Relaxed point defects in Tl4CaTe3 (I4/mcm)

Each is one defect in a periodic cell, named by the atoms that it adds and removes. Nearby atoms may have rearranged, and its site needn't be the most stable one. Unless it was free, the lattice is the bulk crystal's, which may come from another functional.

Te in place of one Ca atom (Ca7Te25Tl32, charge -2), relaxed in r2SCAN+rVV10:
64
Lattice="-8.8446 -8.8446 0 8.8446 -8.8446 0 0 0 13.0062" pbc="T T T"
Te -1.414 -11.731 0.032
Te -5.578 -10.329 0.019
Ca 0.014 -8.752 0.009
Te -2.904 -7.286 0.042
Te -1.814 -3.936 0.124
Tl 5.833 -10.032 1.948
Tl -1.173 -14.734 2.034
Tl -5.971 -7.715 2.032
Tl 1.234 -2.886 2.027
Tl 1.212 -11.919 2.066
Tl -3.09 -10.054 2.123
Tl 3.115 -7.539 2.067
Tl -1.361 -5.907 2.529
Te 4.358 -13.268 3.308
Te -4.388 -13.194 3.267
Te 0.119 -8.931 3.258
Te 0.003 -17.634 3.45
Tl -1.29 -12.014 4.312
Tl 3.231 -10.157 4.322
Tl 1.454 -5.47 4.337
Tl 1.351 -14.422 4.398
Tl -5.674 -10.152 4.391
Tl 5.711 -7.562 4.384
Tl -1.315 -3.056 4.351
Tl -3.33 -7.558 4.483
Ca -0.009 -17.623 6.518
Te -1.509 -14.683 6.483
Ca -4.386 -13.207 6.484
Ca 4.414 -13.227 6.512
Te 1.513 -11.711 6.485
Te -2.876 -10.305 6.471
Te 5.926 -10.31 6.523
Ca 0.028 -8.792 6.49
Te -5.897 -7.329 6.518
Te 2.949 -7.299 6.479
Te -1.497 -5.884 6.54
Te 1.493 -2.928 6.495
Tl 1.325 -14.455 8.632
Tl -1.312 -12.066 8.614
Tl -5.66 -10.086 8.571
Tl -3.271 -7.502 8.627
Tl 5.62 -7.405 8.572
Tl 1.375 -5.6 8.641
Tl -1.336 -3.202 8.642
Tl 3.218 -10.103 8.654
Te 0.102 -17.547 9.576
Te 4.383 -13.29 9.712
Te -4.365 -13.232 9.706
Te 0.08 -8.857 9.739
Tl -1.246 -5.868 10.708
Tl -1.187 -14.739 10.913
Tl 1.188 -11.917 10.907
Tl -3.04 -10.026 10.932
Tl 5.978 -9.826 10.881
Tl 3.159 -7.473 10.912
Tl 1.339 -2.931 10.912
Tl -5.864 -7.704 10.978
Te -0.608 -1.447 12.914
Te 1.338 -14.786 12.962
Ca 4.048 -13.289 12.971
Ca -4.397 -13.226 12.997
Te 2.949 -10.26 12.985
Te 5.736 -7.23 12.976
Te 1.491 -5.838 12.972

Te in place of one Ca atom (Ca7Te25Tl32, charge -4), loosely relaxed in r2SCAN+rVV10:
64
Lattice="-8.8446 -8.8446 0 8.8446 -8.8446 0 0 0 13.0062" pbc="T T T"
Ca 4.327 -13.299 0.036
Te -1.425 -11.832 0.036
Te -2.906 -7.498 0.013
Ca 4.292 -4.412 0.026
Te -1.704 -3.544 0.132
Te -0.167 -0.251 0.231
Tl -1.002 -15.028 1.791
Tl -6.312 -7.862 1.816
Tl 6.183 -9.858 1.881
Tl 0.948 -2.603 1.917
Tl 1.234 -12.015 2.047
Tl -3.112 -10.117 2.108
Tl 3.057 -7.647 2.072
Tl -1.275 -5.897 2.195
Te 0.049 -8.981 3.236
Te 4.37 -13.309 3.298
Te 4.424 -4.423 3.287
Te 8.791 -8.791 3.807
Tl 3.334 -10.25 4.218
Tl -1.321 -12.125 4.251
Tl -5.729 -10.184 4.349
Tl -3.359 -7.525 4.323
Tl 1.419 -5.428 4.27
Tl -1.441 -3.221 4.323
Tl 5.623 -7.554 4.433
Tl 1.276 -14.526 4.459
Te -2.89 -10.341 6.422
Ca 0.028 -8.799 6.438
Ca 4.367 -13.314 6.511
Ca -4.412 -13.248 6.498
Te 1.525 -11.694 6.454
Te 5.874 -10.381 6.527
Te -5.872 -7.387 6.527
Te 2.88 -7.275 6.535
Te -1.539 -5.917 6.471
Te 1.511 -2.972 6.517
Te -1.526 -14.724 6.553
Ca -0.047 -0.097 6.703
Tl 1.305 -14.466 8.585
Tl -1.303 -12.052 8.566
Tl 3.261 -10.122 8.619
Tl -3.149 -7.59 8.637
Tl -1.438 -3.363 8.645
Tl -5.633 -10.2 8.669
Tl 5.603 -7.479 8.679
Tl 1.367 -5.518 8.797
Te 0.218 -17.402 9.586
Te 0.019 -8.775 9.679
Te -4.41 -4.457 9.712
Te 4.437 -4.441 9.71
Tl 1.34 -11.889 10.802
Tl -1.248 -14.636 10.944
Tl -2.991 -10.165 10.902
Tl -5.709 -7.639 10.932
Tl 3.055 -7.621 10.912
Tl -1.26 -5.813 10.95
Tl 6.358 -9.845 11.144
Tl 0.885 -2.567 11.187
Te 1.547 -14.459 12.742
Te -5.496 -10.392 12.92
Te 5.499 -7.164 12.892
Te 2.94 -10.298 13
Ca 0.005 -8.898 12.984
Te 1.385 -5.95 13.003

Te in place of one Ca atom (Ca7Te25Tl32, charge +1, atomic moments summing to 0.6 μB), relaxed in r2SCAN+rVV10:
64
Lattice="-8.8446 -8.8446 0 8.8446 -8.8446 0 0 0 13.0062" pbc="T T T"
Ca -4.446 -13.232 0.018
Te -1.526 -11.778 0.006
Te 2.961 -10.249 0.002
Ca -4.429 -4.434 0.023
Te -1.536 -3.224 0.028
Tl -5.823 -7.573 2.029
Tl -1.214 -14.54 2.085
Tl 1.279 -11.908 2.085
Tl 5.771 -10.221 2.104
Tl 3.124 -7.65 2.117
Tl -1.325 -5.77 2.118
Tl 1.184 -3.126 2.061
Tl -3.092 -10.092 2.154
Te -0.022 -0.036 3.11
Te -4.419 -13.261 3.24
Te -0.003 -8.878 3.244
Te 4.416 -13.248 3.286
Tl -5.683 -10.185 4.327
Tl 1.354 -14.436 4.401
Tl -1.294 -12.01 4.38
Tl 3.181 -10.166 4.391
Tl -3.215 -7.574 4.42
Tl 5.679 -7.585 4.396
Tl 1.328 -5.655 4.383
Tl -1.3 -3.231 4.398
Ca 8.839 -8.848 6.363
Te -1.475 -14.783 6.527
Ca 4.416 -13.27 6.515
Te 1.484 -11.789 6.495
Te -2.963 -10.331 6.475
Te 5.951 -10.324 6.49
Ca -0.007 -8.844 6.484
Te -5.963 -7.377 6.536
Te 2.946 -7.368 6.525
Te -1.503 -5.911 6.508
Ca 4.423 -4.43 6.517
Te 1.471 -2.921 6.489
Tl 1.264 -14.488 8.613
Tl -1.304 -11.982 8.607
Tl -5.701 -10.104 8.604
Tl 3.169 -10.098 8.565
Tl -3.177 -7.548 8.62
Tl 1.241 -5.71 8.602
Tl -1.341 -3.251 8.6
Tl 5.684 -7.541 8.675
Te -0.005 -8.817 9.734
Te -4.43 -4.458 9.745
Te 4.419 -4.456 9.793
Te 0.003 -17.67 9.924
Tl 3.069 -7.582 10.831
Tl -1.25 -14.473 10.928
Tl 1.345 -11.94 10.885
Tl -3.165 -10.075 10.903
Tl -5.754 -7.467 10.92
Tl -1.307 -5.779 10.918
Tl 1.24 -3.212 10.924
Tl 5.73 -10.206 10.954
Te 8.786 -8.821 12.883
Te 1.526 -14.471 12.98
Te -6.001 -10.262 12.992
Ca -0.005 -8.846 12.991
Te 6.046 -7.496 12.989
Te -2.967 -7.443 13.003
Te 1.531 -5.92 13.005

Te in place of one Ca atom (Ca7Te25Tl32, charge -3, atomic moments summing to 0.6 μB), relaxed in r2SCAN+rVV10:
64
Lattice="-8.8446 -8.8446 0 8.8446 -8.8446 0 0 0 13.0062" pbc="T T T"
Te -1.451 -11.797 0.011
Te 1.399 -5.927 0.006
Ca -4.422 -4.427 0.028
Ca 4.374 -4.387 0.034
Te 8.759 -8.8 0.706
Tl -1.072 -14.89 1.855
Tl 6.041 -9.902 1.862
Tl -6.158 -7.805 1.876
Tl 1.026 -2.707 1.877
Tl 1.224 -11.952 2.058
Tl -3.168 -10.079 2.057
Tl 3.034 -7.67 2.102
Tl -1.246 -5.76 2.109
Te -0.025 -8.924 3.213
Te -4.42 -4.428 3.284
Te 4.409 -4.407 3.291
Te 8.828 -8.845 3.881
Tl -1.362 -12.125 4.259
Tl 3.317 -10.247 4.291
Tl -3.293 -7.535 4.321
Tl 1.393 -5.457 4.294
Tl 1.336 -14.485 4.419
Tl -5.702 -10.194 4.396
Tl 5.694 -7.539 4.4
Tl -1.375 -3.166 4.37
Ca 0.02 -8.857 6.425
Ca -4.414 -13.264 6.499
Te 1.524 -11.757 6.483
Te -2.9 -10.35 6.456
Te 5.89 -10.344 6.536
Te -5.899 -7.364 6.541
Te 2.9 -7.324 6.46
Te -1.51 -5.933 6.457
Ca -4.44 -4.438 6.504
Te 1.511 -2.974 6.538
Te -1.487 -14.74 6.551
Ca -0.011 -0.052 6.879
Tl 1.32 -14.508 8.629
Tl -1.318 -12.071 8.61
Tl -5.576 -10.2 8.633
Tl 3.224 -10.124 8.633
Tl -3.164 -7.554 8.612
Tl 5.574 -7.449 8.633
Tl 1.292 -5.676 8.618
Tl -1.424 -3.35 8.619
Te -0.007 -8.833 9.648
Te -4.422 -4.433 9.705
Te 4.393 -4.436 9.701
Te -8.784 -8.798 9.906
Tl 1.339 -11.945 10.812
Tl -3.019 -10.117 10.868
Tl -5.798 -7.655 10.92
Tl 3.039 -7.557 10.884
Tl -1.259 -5.84 10.89
Tl 1.128 -2.997 10.943
Tl -1.2 -14.707 10.979
Tl 5.977 -9.935 10.982
Te 1.608 -14.433 12.811
Te -5.626 -10.409 12.835
Ca -0.007 -8.871 12.949
Te 5.51 -7.209 12.877
Te -1.596 -3.311 12.912
Te 2.918 -10.281 12.982
Te -2.92 -7.44 12.997

Te in place of one Tl atom (Ca8Te25Tl31, charge +1), relaxed in r2SCAN+rVV10:
64
Lattice="-8.8446 -8.8446 0 8.8446 -8.8446 0 0 0 13.0062" pbc="T T T"
Te -5.901 -10.36 0.012
Ca -0.076 -8.9 0.045
Te -2.968 -7.418 0.008
Te 5.885 -7.405 0.016
Te -1.526 -2.947 0.023
Ca 0.007 -0.023 0.008
Te 2.871 -10.45 0.226
Tl -1.159 -14.364 1.956
Tl -3.232 -10.256 2.098
Tl -5.737 -7.625 2.075
Tl 3.12 -7.472 2.131
Tl -1.212 -5.732 2.067
Tl 1.286 -3.182 2.085
Tl 5.745 -10.082 2.161
Te 1.986 -11.903 2.468
Te 4.338 -13.289 3.137
Te -4.429 -13.249 3.22
Te 0.007 -8.783 3.28
Te -0.015 -0.031 3.267
Tl -1.128 -11.869 4.287
Tl -3.058 -7.721 4.334
Tl 5.798 -7.455 4.323
Tl 1.098 -14.684 4.41
Tl -5.76 -10.13 4.368
Tl -1.202 -3.057 4.388
Tl 1.26 -5.639 4.459
Tl 3.202 -9.765 4.571
Te 1.48 -11.758 6.432
Te -2.904 -10.294 6.425
Te -1.492 -14.716 6.534
Ca 4.379 -13.255 6.52
Ca -4.42 -13.202 6.471
Te 5.91 -10.343 6.516
Ca 8.808 -8.856 6.541
Te -5.929 -7.372 6.475
Te -1.553 -5.881 6.463
Te 1.434 -2.924 6.486
Ca 0.008 -8.79 6.553
Te 2.917 -7.232 6.608
Tl 1.282 -14.581 8.609
Tl -1.286 -12.002 8.566
Tl -5.722 -10.087 8.56
Tl 3.097 -10.122 8.631
Tl 5.644 -7.551 8.559
Tl -3.179 -7.546 8.595
Tl -1.36 -3.246 8.599
Tl 1.237 -5.645 8.671
Te 4.362 -13.293 9.717
Te 4.369 -4.494 9.743
Te 0.019 -8.841 9.802
Te 8.83 -8.844 9.766
Tl -1.299 -14.631 10.842
Tl 1.227 -12.087 10.94
Tl -3.107 -10.111 10.862
Tl 5.828 -10.042 10.865
Tl -5.713 -7.654 10.884
Tl 3.2 -7.523 10.901
Tl -1.294 -5.777 10.896
Tl 1.248 -3.143 10.907
Te 1.479 -14.834 12.906
Ca -4.422 -4.529 12.875
Te -1.51 -11.816 12.977
Te 1.431 -5.934 12.974
Ca 4.423 -4.432 12.978

Ca in place of one Te atom (Ca9Te23Tl32, charge +2), relaxed in r2SCAN+rVV10:
64
Lattice="-8.8446 -8.8446 0 8.8446 -8.8446 0 0 0 13.0062" pbc="T T T"
Te -1.496 -11.83 0.016
Te -5.962 -10.359 0.033
Ca -0.086 -8.856 0.02
Te -2.941 -7.527 -0.001
Ca -0.084 -0.09 0.043
Ca 4.213 -10.025 0.07
Tl 1.442 -11.844 1.765
Tl -5.794 -7.686 2.078
Tl 3.077 -7.463 2.105
Tl -1.389 -5.623 2.084
Tl 1.247 -3.239 2.091
Tl -1.295 -14.511 2.155
Tl -3.14 -10.249 2.216
Tl 6.062 -10.202 2.76
Te 4.355 -13.256 3.166
Te 0.004 -8.859 3.24
Te 4.28 -4.512 3.168
Te 0.026 -0.03 3.279
Tl 1.362 -14.404 4.327
Tl -1.063 -11.931 4.319
Tl -5.774 -10.124 4.374
Tl 3.038 -10.122 4.371
Tl -3.254 -7.602 4.393
Tl 1.224 -5.778 4.419
Tl 5.606 -7.48 4.472
Tl -1.088 -3.316 4.627
Ca -4.417 -13.202 6.429
Te -2.913 -10.332 6.413
Ca -0.038 -17.609 6.531
Te -1.507 -14.675 6.459
Ca 4.374 -13.258 6.472
Te 1.446 -11.787 6.547
Te 5.892 -10.33 6.472
Ca -0.033 -8.861 6.532
Te 2.917 -7.357 6.525
Te -5.948 -7.34 6.526
Te -1.567 -5.96 6.526
Te 1.471 -2.922 6.523
Tl -5.622 -10.103 8.524
Tl 5.599 -7.311 8.517
Tl -1.348 -3.347 8.526
Tl 3.093 -10.11 8.646
Tl 1.244 -5.688 8.605
Tl 1.392 -14.37 8.722
Tl -1.269 -11.951 8.667
Tl -3.213 -7.579 8.666
Te 4.296 -4.454 9.738
Te 4.365 -13.264 9.772
Te -8.813 -8.833 9.786
Te -0.014 -8.84 9.801
Tl 6.057 -9.891 10.394
Tl 3.108 -7.467 10.815
Tl -1.231 -14.547 10.866
Tl -3.142 -10.139 10.922
Tl -5.812 -7.679 10.88
Tl -1.295 -5.754 10.913
Tl 1.248 -3.128 10.855
Tl 1.423 -11.838 11.188
Te 1.358 -14.812 12.979
Te 5.835 -7.431 12.996
Te 1.408 -5.911 12.955
Ca -4.479 -4.871 12.964
Ca 4.405 -4.424 12.955
Te -1.887 -2.881 12.97

Ca in place of one Te atom (Ca9Te23Tl32, charge +4), relaxed in r2SCAN+rVV10:
64
Lattice="-8.8446 -8.8446 0 8.8446 -8.8446 0 0 0 13.0062" pbc="T T T"
Te -5.961 -10.336 0.034
Ca -0.086 -0.1 0.12
Ca -0.209 -8.747 0.151
Ca 4.585 -10.269 0.995
Tl -1.446 -14.533 2.041
Tl 1.113 -12.22 1.996
Tl -1.592 -5.411 2.012
Tl -3.292 -10.3 2.08
Tl -5.654 -7.47 2.1
Tl 3.193 -7.337 2.076
Tl 1.294 -3.243 2.121
Te 4.244 -12.939 2.731
Te 4.319 -4.475 3.101
Tl 6.414 -10.011 3.333
Te 0.027 -8.95 3.315
Te -8.596 -8.757 3.36
Tl -2.946 -7.782 4.321
Tl 1.125 -6.002 4.295
Tl 1.173 -14.522 4.402
Tl -1.216 -11.927 4.394
Tl -5.725 -10.004 4.431
Tl 3.032 -9.98 4.365
Tl 5.533 -7.289 4.533
Tl -0.92 -3.491 4.695
Ca 4.393 -13.223 6.229
Ca -4.449 -13.174 6.394
Te -1.46 -14.655 6.509
Te 1.478 -11.782 6.453
Te -2.884 -10.314 6.508
Te 5.954 -10.328 6.455
Te -5.935 -7.265 6.48
Te 2.927 -7.314 6.495
Te -1.527 -5.986 6.523
Te 1.504 -2.9 6.494
Ca 0.002 -17.64 6.612
Ca 0.018 -8.891 6.678
Tl 3.171 -10.133 8.547
Tl 5.584 -7.399 8.511
Tl -1.363 -12.102 8.649
Tl -5.623 -10.219 8.619
Tl -3.395 -7.446 8.609
Tl 1.32 -5.552 8.555
Tl -1.345 -3.321 8.564
Tl 1.478 -14.347 8.679
Te 4.415 -13.215 9.495
Te 4.361 -4.451 9.641
Te -0.011 -0.028 9.834
Te 0.036 -8.875 9.921
Tl 5.9 -9.935 10.564
Tl -1.213 -14.734 10.825
Tl -3.054 -9.989 10.827
Tl 3.055 -7.47 10.772
Tl -1.204 -5.882 10.815
Tl -5.94 -7.804 10.865
Tl 1.132 -3.108 10.931
Tl 1.169 -11.83 11.05
Ca -4.503 -4.88 12.559
Ca 4.361 -4.389 12.813
Te 1.347 -14.847 12.942
Te -1.534 -11.801 12.915
Te -1.781 -2.933 12.917
Te -2.992 -7.48 12.973
Te 5.751 -7.522 12.972
Te 1.405 -5.918 12.986

Ca in place of one Te atom (Ca9Te23Tl32, charge +3, atomic moments summing to 0.3 μB), relaxed in r2SCAN+rVV10:
64
Lattice="-8.8446 -8.8446 0 8.8446 -8.8446 0 0 0 13.0062" pbc="T T T"
Te -5.963 -10.346 0.029
Te 5.745 -7.543 0.002
Ca -0.146 -8.81 0.137
Ca -0.102 -0.103 0.116
Ca 4.366 -10.307 0.978
Tl 1.245 -12.019 1.79
Tl -1.537 -5.462 2.02
Tl -1.399 -14.504 2.063
Tl -3.267 -10.325 2.1
Tl -5.653 -7.512 2.083
Tl 3.145 -7.343 2.076
Tl 1.303 -3.247 2.13
Te 4.28 -13.039 2.853
Te 4.308 -4.49 3.099
Tl 6.39 -10.032 3.198
Te 0.006 -8.923 3.324
Te -8.626 -8.767 3.346
Tl 1.232 -14.449 4.324
Tl -1.139 -11.918 4.347
Tl -3.001 -7.764 4.338
Tl 1.133 -5.965 4.339
Tl -5.735 -10.007 4.423
Tl 3.031 -10.002 4.369
Tl 5.533 -7.33 4.515
Tl -0.962 -3.465 4.686
Ca 4.395 -13.245 6.234
Ca -4.436 -13.177 6.384
Te 5.936 -10.325 6.43
Te -1.49 -14.66 6.476
Te 1.476 -11.78 6.461
Te -2.881 -10.328 6.471
Te -5.95 -7.281 6.469
Te 2.922 -7.331 6.506
Te -1.535 -5.98 6.528
Te 1.492 -2.901 6.495
Ca -0.019 -17.612 6.596
Ca -0.003 -8.886 6.669
Tl 3.187 -10.157 8.548
Tl 5.595 -7.364 8.539
Tl -5.611 -10.193 8.572
Tl -3.399 -7.448 8.61
Tl 1.336 -5.559 8.583
Tl -1.372 -3.308 8.561
Tl 1.44 -14.339 8.694
Tl -1.331 -12.094 8.675
Te 4.388 -13.234 9.52
Te 4.334 -4.437 9.641
Te -0.018 -0.023 9.837
Te 0.019 -8.892 9.907
Tl 5.877 -9.935 10.593
Tl -3.071 -10.002 10.833
Tl 3.04 -7.546 10.798
Tl -1.207 -5.887 10.814
Tl -1.208 -14.689 10.87
Tl -5.945 -7.799 10.865
Tl 1.123 -3.091 10.921
Tl 1.401 -11.735 11.196
Ca -4.496 -4.866 12.613
Ca 4.374 -4.425 12.815
Te -1.535 -11.82 12.913
Te 1.348 -14.837 12.956
Te -2.957 -7.491 12.978
Te 1.395 -5.913 12.965
Te -1.847 -2.917 12.955

Ca in place of one Te atom (Ca9Te23Tl32, charge +1, atomic moments summing to 0.4 μB), loosely relaxed in r2SCAN+rVV10:
64
Lattice="-8.8446 -8.8446 0 8.8446 -8.8446 0 0 0 13.0062" pbc="T T T"
Te -1.506 -11.823 0.019
Te -5.956 -10.338 0.03
Ca -0.044 -8.876 0.042
Te -2.92 -7.51 0.024
Ca 4.209 -10.038 0.055
Ca 8.747 -8.927 0.053
Tl 1.532 -11.902 1.747
Tl 2.942 -7.588 1.958
Tl -1.313 -14.49 2.14
Tl -5.789 -7.677 2.091
Tl -1.385 -5.608 2.102
Tl 1.291 -3.218 2.1
Tl -3.177 -10.28 2.249
Tl 6.048 -10.224 2.79
Te 4.318 -4.493 3.15
Te 4.361 -13.262 3.152
Te -0.037 -8.852 3.277
Te 0.02 -0.03 3.293
Tl 1.353 -14.416 4.313
Tl -1.019 -11.921 4.293
Tl 1.3 -5.823 4.329
Tl -5.782 -10.093 4.405
Tl 3.009 -10.058 4.357
Tl -3.244 -7.605 4.402
Tl 5.541 -7.462 4.442
Tl -1.033 -3.327 4.627
Ca 4.39 -13.255 6.439
Ca -4.408 -13.188 6.41
Te -2.903 -10.321 6.407
Ca -0.058 -17.603 6.548
Te -1.534 -14.691 6.463
Te 1.471 -11.772 6.513
Te 5.898 -10.346 6.474
Te -5.956 -7.323 6.547
Te 2.909 -7.348 6.542
Te -1.548 -5.943 6.521
Te 1.483 -2.925 6.533
Ca -0.03 -8.841 6.56
Tl -5.603 -10.105 8.515
Tl -1.332 -3.389 8.526
Tl -3.227 -7.569 8.632
Tl 5.512 -7.264 8.59
Tl 1.392 -14.328 8.738
Tl -1.26 -11.965 8.658
Tl 3.08 -10.152 8.681
Tl 1.322 -5.706 8.7
Te 4.37 -13.272 9.74
Te 4.359 -4.368 9.708
Te -8.804 -8.804 9.791
Te -0.053 -8.844 9.815
Tl 6.063 -9.928 10.357
Tl 1.247 -3.078 10.844
Tl -1.236 -14.537 10.867
Tl -3.143 -10.112 10.923
Tl -5.813 -7.702 10.87
Tl 2.953 -7.622 10.906
Tl -1.3 -5.77 10.91
Tl 1.476 -11.878 11.259
Te 1.366 -5.827 12.938
Ca -4.484 -4.841 12.947
Ca 4.392 -4.442 12.924
Te 1.368 -14.83 12.975
Te 5.853 -7.424 12.981
Te -1.875 -2.868 12.979

Tl in place of one Te atom (Ca8Te23Tl33, charge +1, atomic moments summing to 0.8 μB), relaxed in r2SCAN+rVV10:
64
Lattice="-8.8446 -8.8446 0 8.8446 -8.8446 0 0 0 13.0062" pbc="T T T"
Te -5.908 -10.315 0.042
Te -2.972 -7.402 0.014
Te 5.884 -7.384 0.004
Ca -4.35 -4.538 0.019
Ca 4.407 -4.41 0.021
Te -1.465 -2.97 0.023
Tl 1.282 -11.91 1.882
Tl 3.052 -7.576 2.045
Tl -1.31 -14.516 2.127
Tl 5.804 -10.118 2.136
Tl -5.77 -7.643 2.14
Tl -1.303 -5.707 2.137
Tl 1.235 -3.126 2.112
Tl -3.127 -10.182 2.174
Te 4.413 -13.221 3.239
Te 0.012 -8.884 3.218
Te 8.79 -8.874 3.221
Te 4.395 -4.475 3.249
Tl 1.344 -14.402 4.352
Tl -1.146 -11.955 4.389
Tl -5.696 -10.195 4.379
Tl 3.176 -10.144 4.404
Tl -3.166 -7.586 4.423
Tl 5.658 -7.57 4.422
Tl 1.307 -5.668 4.414
Tl -1.275 -3.178 4.421
Te -2.911 -10.34 6.445
Ca -0.014 -17.669 6.468
Te -1.487 -14.744 6.517
Ca -4.403 -13.267 6.519
Ca 4.418 -13.261 6.528
Te 1.478 -11.783 6.535
Te 5.898 -10.334 6.488
Ca 0.007 -8.832 6.504
Te 2.929 -7.359 6.541
Te -5.941 -7.334 6.487
Te -1.498 -5.905 6.525
Te 1.478 -2.946 6.491
Tl -1.257 -11.975 8.636
Tl -5.74 -10.066 8.557
Tl -3.161 -7.604 8.581
Tl 5.704 -7.606 8.578
Tl 1.273 -5.707 8.645
Tl -1.296 -3.181 8.584
Tl 1.307 -14.557 8.682
Tl 3.086 -10.072 8.672
Te 0.022 -17.651 9.741
Te -0.007 -8.837 9.771
Te -4.425 -4.452 9.792
Te 4.413 -4.443 9.781
Tl -1.328 -14.582 10.861
Tl -3.169 -10.129 10.891
Tl 5.827 -10.123 10.883
Tl -5.666 -7.579 10.901
Tl 3.213 -7.426 10.896
Tl -1.31 -5.737 10.854
Tl 1.292 -3.14 10.911
Tl 1.306 -12.102 11.06
Tl 3.16 -10.114 12.892
Te 1.485 -14.761 12.997
Te -1.498 -11.801 13.003
Ca -0.116 -8.786 12.98
Te 1.459 -5.865 12.971
Ca 0.002 -0.002 12.989

Tl in place of one Te atom (Ca8Te23Tl33, charge +3), relaxed in r2SCAN+rVV10:
64
Lattice="-8.8446 -8.8446 0 8.8446 -8.8446 0 0 0 13.0062" pbc="T T T"
Te -1.522 -11.826 0.04
Te 2.926 -10.31 0.007
Te 5.887 -7.363 0.003
Ca 4.398 -4.43 0.009
Te 1.454 -14.762 0.058
Te -1.473 -2.86 0.072
Te -6.058 -10.213 0.217
Tl -1.363 -14.471 2.111
Tl 1.222 -11.904 2.109
Tl -3.139 -10.063 2.055
Tl 5.573 -10.149 2.114
Tl 3.043 -7.613 2.068
Tl -5.294 -7.185 2.099
Tl -1.326 -5.744 2.085
Tl 1.337 -3.492 2.144
Tl -7.66 -9.018 2.886
Te 4.409 -13.189 3.236
Te -4.43 -13.257 3.278
Te -0.029 -8.854 3.254
Tl 1.307 -14.377 4.386
Tl -1.3 -11.946 4.374
Tl 3.087 -10.105 4.418
Tl 5.52 -7.508 4.429
Tl -1.352 -3.278 4.367
Tl -5.382 -10.41 4.489
Tl -3.083 -7.649 4.511
Tl 1.223 -5.777 4.498
Te 5.899 -10.316 6.405
Te -6.002 -7.407 6.406
Te 1.458 -2.913 6.444
Te -1.499 -14.773 6.466
Te 1.462 -11.818 6.467
Te -2.977 -10.356 6.525
Ca -0.002 -8.853 6.537
Te -1.497 -5.881 6.535
Ca -4.452 -4.454 6.529
Ca 8.801 -8.851 6.614
Te 2.928 -7.379 6.571
Ca 4.395 -4.465 6.6
Tl 1.251 -14.582 8.568
Tl -1.286 -12.051 8.621
Tl 3.109 -10.132 8.606
Tl -5.772 -10.037 8.573
Tl 5.719 -7.579 8.621
Tl -1.329 -3.119 8.575
Tl -3.147 -7.564 8.676
Tl 1.252 -5.656 8.656
Te 8.813 -8.813 9.67
Te -4.442 -4.444 9.747
Te -0.077 -8.798 9.759
Te 4.41 -4.426 9.803
Tl 3.138 -7.542 10.849
Tl -1.338 -14.494 10.903
Tl 1.307 -12.096 10.909
Tl -3.213 -10.139 10.927
Tl 5.653 -10.115 10.918
Tl -5.735 -7.511 10.908
Tl -1.27 -5.594 10.885
Tl 1.287 -3.097 10.96
Ca 8.736 -8.778 12.682
Ca 4.429 -13.178 12.939
Te -2.987 -7.334 12.933
Ca -0.022 -8.861 12.976
Te 1.451 -5.886 12.974

Tl in place of one Te atom (Ca8Te23Tl33, charge -1), relaxed in r2SCAN+rVV10:
64
Lattice="-8.8446 -8.8446 0 8.8446 -8.8446 0 0 0 13.0062" pbc="T T T"
Te 1.489 -14.792 0.01
Te -1.54 -11.807 0.011
Te -5.9 -10.295 0.02
Ca 8.81 -8.843 0.027
Ca -4.39 -4.494 -0.001
Te -1.388 -2.97 0.05
Tl 5.444 -10.273 1.842
Tl 1.275 -11.992 1.88
Tl 2.964 -7.704 1.938
Tl -1.336 -14.506 2.145
Tl -5.738 -7.655 2.142
Tl -3.143 -10.138 2.168
Tl -1.285 -5.696 2.156
Tl 1.308 -3.076 2.153
Te -4.397 -13.246 3.238
Te -0.015 -8.879 3.248
Te 4.423 -13.261 3.251
Te -8.793 -8.811 3.27
Tl -1.368 -3 4.241
Tl 5.718 -7.715 4.295
Tl 1.378 -5.658 4.346
Tl 1.34 -14.442 4.359
Tl -1.121 -11.929 4.368
Tl -5.661 -10.155 4.435
Tl 3.181 -10.117 4.387
Tl -3.146 -7.556 4.444
Ca 0.009 -17.664 6.516
Te -1.511 -14.792 6.514
Ca -4.379 -13.282 6.477
Te 1.512 -11.762 6.502
Te -2.891 -10.319 6.461
Te 5.919 -10.308 6.511
Ca 0.023 -8.781 6.508
Te 2.945 -7.352 6.52
Te -5.894 -7.321 6.517
Te -1.462 -5.864 6.525
Ca -4.375 -4.394 6.514
Te 1.489 -2.962 6.48
Tl -5.7 -10.103 8.545
Tl -1.225 -12.037 8.593
Tl -3.151 -7.57 8.559
Tl -1.273 -3.147 8.607
Tl 1.324 -14.473 8.664
Tl 3.072 -10.093 8.684
Tl 5.616 -7.571 8.71
Tl 1.441 -5.755 8.773
Te -4.372 -13.219 9.734
Te -8.793 -8.794 9.77
Te -0.028 -8.823 9.753
Te -4.418 -4.44 9.766
Tl -1.28 -14.587 10.846
Tl -1.281 -5.711 10.835
Tl -3.145 -10.104 10.867
Tl -5.693 -7.599 10.872
Tl 1.28 -3.072 10.892
Tl 5.665 -10.188 11.044
Tl 1.242 -12.092 11.146
Tl 3.036 -7.689 11.114
Tl 2.972 -10.249 12.959
Ca -0.067 -8.818 12.986
Te -2.914 -7.36 13.004
Te 5.914 -7.341 12.995
Te 1.458 -5.788 12.99
Ca 4.404 -4.432 12.991
